Relaxed point defects in Na2Ta4O11 (R-3c)

Each is one defect in a periodic cell, named by the atoms that it adds and removes. Nearby atoms may have rearranged, and its site needn't be the most stable one. Unless it was free, the lattice is the bulk crystal's, which may come from another functional.

Ta in place of one Na atom (Na11O66Ta25, charge +3, atomic moments summing to 0.8 μB), loosely relaxed in r2SCAN:
102
Lattice="-9.318 -5.3797 0 -9.318 5.3797 0 -3.106 -1.7932 -12.2283" pbc="T T T"
Na -18.625 -3.567 -12.211
Na -12.44 -3.588 -12.219
Ta -15.489 -1.818 -12.184
Ta -9.394 -1.793 -12.219
Na -15.529 1.782 -12.187
O -11.698 -5.654 -11.156
O -4.759 -1.909 -11.179
O -14.575 -3.134 -11.064
O -8.368 -3.096 -11.098
O -17.117 -1.966 -11.071
O -10.981 -2.004 -11.064
O -14.831 -0.336 -11.072
O -8.753 -0.279 -11.073
O -11.465 2.231 -11.149
O -12.431 -3.684 -9.468
O -6.155 -3.541 -9.54
O -9.402 1.837 -9.491
Ta -5.105 -1.847 -9.267
O -19.27 -1.193 -9.265
O -4.909 0.031 -9.251
O -13.163 1.189 -9.262
Ta -11.44 -5.419 -9.236
Ta -8.136 -3.356 -9.196
O -7.07 -1.363 -9.152
Ta -8.557 0.023 -9.174
Ta -11.392 1.877 -9.233
O -16.406 -3.954 -9.101
O -10.06 -3.982 -9.112
Ta -14.413 -3.406 -9.117
Ta -17.471 -1.974 -9.143
Ta -11.297 -2.036 -9.141
O -3.113 -1.78 -9.059
O -13.229 -1.457 -9.088
O -16.955 0.038 -9.123
Ta -14.717 -0.016 -9.132
O -10.873 -0.049 -9.103
O -9.332 -1.789 -8.679
O -15.531 -1.799 -8.608
O -11.796 -5.459 -7.205
O -14.072 -3.622 -7.171
O -7.673 -3.334 -7.235
O -11.468 -2.474 -7.207
O -17.834 -2.131 -7.187
O -4.941 -2.121 -7.22
O -14.682 0.38 -7.185
O -8.828 0.414 -7.228
O -11.252 2.196 -7.208
Na -9.307 -1.779 -6.161
Ta -12.422 -3.706 -6.097
Ta -6.146 -3.524 -6.136
Na -15.539 -1.801 -6.132
Ta -3.132 -1.806 -6.061
Na -18.592 -0.032 -6.105
Na -12.446 -0.033 -6.085
Na -6.23 0.059 -6.107
Ta -9.388 1.851 -6.108
O -3.855 -0.055 -5.09
O -13.539 2.076 -5.095
O -10.545 3.383 -5.102
O -10.782 -3.89 -5
O -13.105 -2.292 -5
O -6.79 -2.05 -5.022
O -16.323 0.529 -5.009
O -10.344 0.539 -5.008
O -7.809 1.761 -5.024
O -12.425 -0.003 -3.558
O -6.212 0.049 -3.607
O -18.612 -0.085 -3.485
O -8.547 -3.037 -3.186
Ta -10.349 -3.688 -3.105
O -16.768 -1.804 -3.104
O -10.906 -1.767 -3.11
Ta -7.017 -1.754 -3.087
O -14.641 -0.37 -3.075
O -8.528 -0.37 -3.091
Ta -16.624 0.09 -3.084
Ta -10.448 0.24 -3.064
Ta -7.329 1.639 -3.063
Ta -13.17 -1.813 -3.038
Ta -4.307 0.187 -2.975
Ta -13.599 1.568 -2.983
O -5.337 2.15 -3.044
Ta -10.37 3.623 -3.004
O -4.792 -1.788 -2.93
O -11.675 2.152 -2.922
O -2.481 -0.57 -2.844
O -9.314 1.906 -2.797
O -12.351 -3.642 -2.742
O -6.25 -3.597 -2.711
O -10.204 -4.047 -1.188
O -16.988 0.153 -1.171
O -13.05 -1.52 -1.135
O -6.929 -1.458 -1.135
O -10.787 0.16 -1.135
O -4.633 0.202 -1.095
O -13.389 1.312 -1.11
O -7.211 1.33 -1.146
O -9.965 3.882 -1.137
Na -12.348 -3.611 -0.05
Na -6.235 -3.581 -0.05
Ta -18.604 0.015 -0.031
Na -9.348 1.834 -0.004

One Na vacancy (Na27O154Ta56, charge -1), relaxed in r2SCAN:
237
Lattice="-3.106 -8.9662 12.2283 -9.318 -1.7932 -12.2283 6.212 -7.173 -12.2283" pbc="T T T"
Ta -3.106 -8.965 -24.438
O -3.881 -11.209 -21.385
O -0.776 -8.514 -21.387
O -3.108 -8.964 -21.032
O -4.655 -11.004 -17.186
O -0.564 -9.284 -17.184
O -4.098 -6.604 -17.185
O -3.103 -12.546 -15.665
O -6.211 -7.175 -15.666
O -0.005 -7.17 -15.666
Ta -3.96 -14.338 -15.287
O -5.45 -13.02 -15.274
Ta -4.237 -10.907 -15.295
O -2.33 -10.302 -15.286
O -4.653 -8.967 -15.283
Ta -0.859 -8.969 -15.293
O 1.581 -8.965 -15.274
O -2.335 -7.619 -15.28
Ta -4.227 -7.01 -15.293
Ta 1.974 -7.014 -15.286
Ta -7.336 -5.538 -15.287
O -5.446 -4.908 -15.276
O -6.216 -10.763 -14.882
O 0.007 -10.758 -14.882
O -3.109 -5.37 -14.881
O -3.774 -14.047 -13.35
O -4.068 -11.223 -13.353
O -0.667 -8.667 -13.352
O -4.583 -7 -13.352
O -1.474 -12.38 -13.346
O -6.881 -8.669 -13.346
O 1.63 -7.001 -13.349
O -7.174 -5.842 -13.349
O -0.964 -5.841 -13.345
Na -6.215 -10.764 -12.278
Na 0.01 -10.754 -12.277
Na -3.112 -5.371 -12.277
Na -6.211 -14.35 -12.174
Ta -3.112 -12.546 -12.232
Na -3.109 -8.965 -12.184
Na 3.107 -8.961 -12.174
Ta -6.207 -7.167 -12.231
Ta -0.001 -7.177 -12.23
Na -6.219 -3.584 -12.174
O -5.542 -16.431 -11.106
O -2.144 -13.875 -11.108
O -4.735 -12.714 -11.106
O -2.438 -11.052 -11.107
O -5.251 -8.5 -11.107
O 0.954 -8.5 -11.106
O -7.841 -7.343 -11.108
O -1.633 -7.34 -11.107
O 4.577 -7.339 -11.107
O -5.541 -5.679 -11.105
O 0.663 -5.674 -11.108
O -8.357 -3.123 -11.107
O -6.215 -14.342 -9.571
O -3.107 -8.964 -9.563
O 3.104 -8.967 -9.571
O -6.21 -3.584 -9.572
Ta -5.373 -16.141 -9.152
O -3.88 -14.798 -9.183
Ta -1.984 -14.185 -9.175
Ta -5.087 -12.713 -9.165
Ta 1.127 -12.715 -9.169
O -6.987 -12.091 -9.181
O -0.774 -12.094 -9.174
Ta -8.47 -10.755 -9.169
O -4.67 -10.755 -9.176
Ta -2.258 -10.757 -9.173
O 1.538 -10.76 -9.18
O -6.985 -9.418 -9.172
O -0.776 -9.418 -9.174
Ta -5.083 -8.802 -9.173
Ta 1.13 -8.804 -9.164
Ta -8.188 -7.326 -9.175
Ta -1.978 -7.334 -9.173
Ta 4.242 -7.34 -9.153
O -3.879 -6.717 -9.177
O 2.33 -6.717 -9.188
O -7.775 -5.378 -9.185
Ta -5.363 -5.375 -9.164
O -1.566 -5.378 -9.173
Ta 0.854 -5.382 -9.175
O 4.648 -5.377 -9.158
O -3.876 -4.038 -9.178
Ta -8.187 -3.41 -9.152
Ta -1.975 -3.423 -9.169
O -3.108 -12.55 -8.783
O -6.212 -7.17 -8.782
O -0.002 -7.172 -8.782
O -5.535 -15.766 -7.259
O 3.993 -7.665 -7.261
O -7.782 -3.462 -7.26
O -7.842 -14.154 -7.239
O -1.633 -14.172 -7.24
O -5.258 -12.981 -7.233
O 0.956 -13.02 -7.236
O -8.652 -10.455 -7.236
O -2.439 -10.461 -7.236
O 3.756 -10.47 -7.239
O -4.736 -8.794 -7.236
O 1.446 -8.817 -7.232
O -8.355 -7.635 -7.24
O -2.146 -7.637 -7.236
O -5.51 -5.093 -7.232
O 0.666 -5.084 -7.241
O -1.625 -3.416 -7.236
O -5.234 -2.268 -7.24
Na -3.115 -12.556 -6.166
Na 3.104 -12.552 -6.157
Na -9.319 -12.549 -6.158
Na -6.211 -7.159 -6.166
Na 0.008 -7.172 -6.165
Na -3.105 -1.792 -6.158
Na -3.202 -16.175 -6.053
Ta -6.213 -14.34 -6.113
Ta -0.011 -14.348 -6.113
Na -0.012 -10.769 -6.066
Na -6.216 -10.743 -6.067
Ta -9.317 -8.952 -6.113
Ta -3.106 -8.964 -6.113
Ta 3.101 -8.968 -6.113
Na -3.092 -5.381 -6.065
Na 3.191 -5.443 -6.055
Na -9.307 -5.278 -6.062
Ta -6.207 -3.584 -6.112
Ta 0.009 -3.591 -6.113
O -0.975 -15.674 -4.993
O -4.586 -14.498 -4.986
O 1.62 -14.516 -4.992
O -0.676 -12.85 -4.99
O -6.878 -12.812 -4.992
O -10.276 -10.282 -4.992
O -4.069 -10.288 -4.989
O 2.113 -10.307 -4.992
O -7.687 -9.125 -4.99
O -1.478 -9.137 -4.989
O -9.981 -7.455 -4.993
O -3.77 -7.467 -4.989
O 2.426 -7.478 -4.986
O -7.158 -4.917 -4.987
O -0.955 -4.916 -4.99
O -4.553 -3.773 -4.992
O 1.638 -3.764 -4.993
O -0.662 -2.094 -4.992
O -0.007 -10.762 -3.437
O -6.212 -10.748 -3.437
O -3.099 -5.382 -3.437
Ta -4.241 -14.504 -3.052
Ta 1.974 -14.508 -3.054
O -2.34 -13.887 -3.053
O 3.878 -13.892 -3.064
Ta -0.854 -12.554 -3.053
O 1.555 -12.556 -3.054
O -10.861 -12.549 -3.063
Ta -7.064 -12.546 -3.066
O -8.546 -11.202 -3.053
O -2.337 -11.213 -3.053
Ta -10.449 -10.59 -3.055
Ta -4.237 -10.593 -3.053
Ta 1.974 -10.598 -3.065
Ta -7.343 -9.12 -3.053
Ta -1.13 -9.128 -3.053
O -5.438 -8.506 -3.056
O 0.771 -8.514 -3.051
O -7.748 -7.167 -3.052
Ta -3.953 -7.17 -3.054
O -1.539 -7.173 -3.054
Ta 2.258 -7.175 -3.052
O 0.773 -5.839 -3.05
Ta -7.338 -5.211 -3.053
Ta -1.125 -5.216 -3.053
Ta -4.232 -3.745 -3.065
O -2.325 -3.135 -3.055
Ta -0.846 -1.791 -3.055
O -2.332 -0.453 -3.061
O -4.651 -12.547 -3.05
O -5.435 -5.832 -3.048
O -0.005 -14.349 -2.665
O -9.32 -8.956 -2.665
O -3.106 -8.964 -2.663
O 0.007 -3.585 -2.665
O 2.146 -14.812 -1.124
O -0.676 -12.258 -1.118
O -6.882 -12.242 -1.122
O -10.798 -10.587 -1.124
O -4.581 -10.582 -1.118
O 1.621 -10.595 -1.121
O -7.173 -9.42 -1.118
O -0.966 -9.431 -1.119
O -3.77 -6.877 -1.119
O -1.469 -5.212 -1.117
O -4.057 -4.053 -1.121
O -0.666 -1.492 -1.125
Na 0.006 -14.35 -0.046
Na -3.109 -12.556 0.049
Ta -6.215 -10.757 0
Ta 0.001 -10.76 0
Na -9.326 -8.965 -0.046
Na -3.105 -8.962 -0.043
Na -6.218 -7.169 0.049
Na 0.003 -7.168 0.049
Ta -3.105 -5.375 0
Na 0.003 -3.576 -0.045
O -5.249 -12.082 1.122
O 0.955 -12.087 1.123
O -7.842 -10.921 1.122
O -1.634 -10.925 1.124
O -5.542 -9.259 1.124
O 0.663 -9.26 1.122
O -2.145 -6.709 1.124
O -4.735 -5.551 1.122
O -2.435 -3.885 1.123
O -3.105 -12.552 2.665
O -6.215 -7.172 2.665
O 0 -7.168 2.665
O -0.773 -13.004 3.059
Ta 1.129 -12.39 3.061
Ta -8.19 -10.921 3.06
Ta -1.977 -10.921 3.058
O -3.877 -10.302 3.059
O -7.778 -8.966 3.056
Ta -5.364 -8.964 3.058
O -1.566 -8.962 3.06
O -3.88 -7.626 3.062
Ta -1.976 -7.008 3.058
O -0.774 -4.921 3.055
Ta -2.256 -3.583 3.061
O -6.211 -10.757 3.445
O -0.001 -10.755 3.444
O -3.108 -5.378 3.445
O -2.142 -11.225 4.993
O -5.549 -8.669 4.993
O -1.63 -6.996 4.994
Na -3.106 -8.965 6.17
O -3.106 -8.964 8.776
